Relaxed structures: Fm-3m ZrN(100) on Fm-3m Cs2TeCl6(100)

5 cells of ZrN(100) on 1 of Cs2TeCl6(100), with [031] along [011]; the film is strained by +1.4% and +1.4% in the plane and −0.2% along its normal. The learned potential PET-MAD placed the film on the substrate, for up to three pairs of terminations. DFT then relaxed up to 6 Å on each side of the interface, with the rest of the substrate held and the rest of the film rigid, and the same atoms of each slab alone.

The interface (24 Cl, 8 Cs, 30 N, 4 Te and 30 Zr atoms), relaxed in r2SCAN+rVV10:
96
Lattice="7.3418 0 0 0 7.3418 0 0 0 50.4" pbc="T T F"
Cl 3.665 3.672 7.526
Cs 3.669 0.001 7.874
Te 3.674 3.671 10.116
Cl 5.466 1.849 10.173
Cl 1.875 1.853 10.174
Cl 1.876 5.484 10.178
Cl 5.469 5.486 10.172
Cs 0.005 3.668 12.731
Cl 3.676 3.669 12.662
Cs 3.674 7.341 12.803
Cl 7.339 7.338 12.812
Te 0 0 15.374
Cl 1.803 1.803 15.374
Cl 5.539 1.803 15.374
Cl 1.803 5.539 15.374
Cl 5.539 5.539 15.374
Cl 0 0 17.924
Cs 3.671 0 17.97
Cs 0 3.671 17.97
Cl 3.671 3.671 18.015
Cl 1.868 1.868 20.565
Cl 5.474 1.868 20.565
Te 3.671 3.671 20.565
Cl 1.868 5.474 20.565
Cl 5.474 5.474 20.565
Cl 3.667 3.672 23.131
Cs 7.338 3.671 23.133
Cs 3.664 0.001 23.182
Cl 7.341 0.002 23.15
Cl 1.794 1.802 25.796
Cl 5.526 1.803 25.775
Cl 1.784 5.534 25.796
Cl 5.529 5.538 25.777
Te 7.331 7.341 25.833
Cs 7.298 3.659 27.955
Cl 7.322 7.099 29.262
N 0.696 1.982 31.846
N 3.633 3.428 31.82
N 6.57 4.874 31.842
Zr 7.304 7.1 31.783
N 5.081 0.493 31.858
Zr 2.893 1.218 31.938
Zr 4.373 5.638 31.939
N 2.186 6.362 31.863
Zr 5.833 2.685 31.953
Zr 1.433 4.169 31.955
N 2.906 1.226 34.064
N 5.836 2.7 34.071
N 1.429 4.156 34.072
N 4.359 5.631 34.065
N 7.303 7.099 34.055
Zr 5.12 0.477 34.154
Zr 0.683 1.94 34.151
Zr 3.633 3.429 34.157
Zr 6.582 4.917 34.151
Zr 2.145 6.379 34.154
N 5.101 0.492 36.4
Zr 2.898 1.226 36.4
N 0.695 1.96 36.4
Zr 5.835 2.694 36.4
N 3.632 3.428 36.4
Zr 1.43 4.162 36.4
N 6.569 4.897 36.4
Zr 4.366 5.631 36.4
N 2.164 6.365 36.4
Zr 7.303 7.099 36.4
Zr 5.101 0.492 38.685
N 2.898 1.226 38.685
Zr 0.695 1.96 38.685
N 5.835 2.694 38.685
Zr 3.632 3.428 38.685
N 1.43 4.162 38.685
Zr 6.569 4.897 38.685
N 4.366 5.631 38.685
Zr 2.164 6.365 38.685
N 7.303 7.099 38.685
N 5.101 0.491 40.986
Zr 2.898 1.225 40.952
N 0.696 1.959 40.986
Zr 5.834 2.693 40.952
N 3.633 3.428 40.986
Zr 1.429 4.162 40.952
N 6.569 4.896 40.986
Zr 4.366 5.63 40.952
N 2.164 6.364 40.986
Zr 7.303 7.098 40.952
Zr 5.101 0.492 43.126
Zr 0.696 1.961 43.126
Zr 3.633 3.429 43.126
Zr 6.569 4.897 43.126
Zr 2.164 6.366 43.126
N 2.9 1.227 43.315
N 5.837 2.695 43.315
N 1.432 4.164 43.315
N 4.368 5.632 43.315
N 7.305 7.1 43.315

The slab of Fm-3m Cs2TeCl6(100) alone (24 Cl, 8 Cs and 4 Te atoms), relaxed in r2SCAN+rVV10:
36
Lattice="7.3418 0 0 0 7.3418 0 0 0 34.56" pbc="T T F"
Cl 3.665 3.672 6.834
Cs 3.669 0.001 7.181
Te 3.674 3.671 9.424
Cl 5.466 1.849 9.481
Cl 1.875 1.853 9.482
Cl 1.876 5.484 9.486
Cl 5.469 5.486 9.479
Cs 0.005 3.668 12.039
Cl 3.676 3.669 11.97
Cs 3.674 7.341 12.111
Cl 7.339 7.338 12.12
Te 0 0 14.682
Cl 1.803 1.803 14.682
Cl 5.539 1.803 14.682
Cl 1.803 5.539 14.682
Cl 5.539 5.539 14.682
Cl 0 0 17.232
Cs 3.671 0 17.277
Cs 0 3.671 17.277
Cl 3.671 3.671 17.323
Cl 1.868 1.868 19.873
Cl 5.474 1.868 19.873
Te 3.671 3.671 19.873
Cl 1.868 5.474 19.873
Cl 5.474 5.474 19.873
Cl 3.671 3.671 22.427
Cs 3.671 0 22.517
Cs 0 3.671 22.45
Cl 7.338 0.001 22.586
Te 7.34 0.001 25.123
Cl 1.794 1.817 25.063
Cl 5.545 1.817 25.065
Cl 1.793 5.525 25.063
Cl 5.543 5.527 25.065
Cs 0 3.673 27.348
Cl 0 0.001 27.719

The strained slab of Fm-3m ZrN(100) alone (30 N and 30 Zr atoms), relaxed in r2SCAN+rVV10:
60
Lattice="7.3418 0 0 0 7.3418 0 0 0 25.6" pbc="T T F"
N 5.114 0.49 7.074
N 0.708 1.958 7.074
N 3.645 3.426 7.074
N 6.582 4.894 7.074
N 2.177 6.363 7.074
Zr 2.911 1.224 7.212
Zr 5.848 2.692 7.212
Zr 1.442 4.16 7.212
Zr 4.379 5.629 7.212
Zr 7.316 7.097 7.212
N 2.911 1.224 9.341
N 5.848 2.692 9.341
N 1.442 4.16 9.341
N 4.379 5.629 9.341
N 7.316 7.097 9.341
Zr 5.113 0.49 9.415
Zr 0.708 1.958 9.415
Zr 3.645 3.426 9.415
Zr 6.582 4.894 9.415
Zr 2.177 6.363 9.415
N 5.113 0.489 11.657
Zr 2.911 1.224 11.657
N 0.708 1.958 11.657
Zr 5.847 2.692 11.657
N 3.645 3.426 11.657
Zr 1.442 4.16 11.657
N 6.582 4.894 11.657
Zr 4.379 5.629 11.657
N 2.177 6.363 11.657
Zr 7.316 7.097 11.657
Zr 5.113 0.489 13.942
N 2.911 1.224 13.942
Zr 0.708 1.958 13.942
N 5.847 2.692 13.942
Zr 3.645 3.426 13.942
N 1.442 4.16 13.942
Zr 6.582 4.894 13.942
N 4.379 5.629 13.942
Zr 2.177 6.363 13.942
N 7.316 7.097 13.942
N 5.114 0.489 16.243
Zr 2.91 1.223 16.21
N 0.709 1.957 16.243
Zr 5.847 2.691 16.21
N 3.646 3.426 16.243
Zr 1.442 4.16 16.21
N 6.582 4.894 16.243
Zr 4.379 5.628 16.21
N 2.177 6.362 16.243
Zr 7.315 7.096 16.21
Zr 5.114 0.49 18.383
Zr 0.709 1.958 18.383
Zr 3.646 3.427 18.383
Zr 6.582 4.895 18.383
Zr 2.177 6.363 18.383
N 2.913 1.225 18.572
N 5.849 2.693 18.572
N 1.444 4.161 18.572
N 4.381 5.63 18.572
N 7.318 7.098 18.572
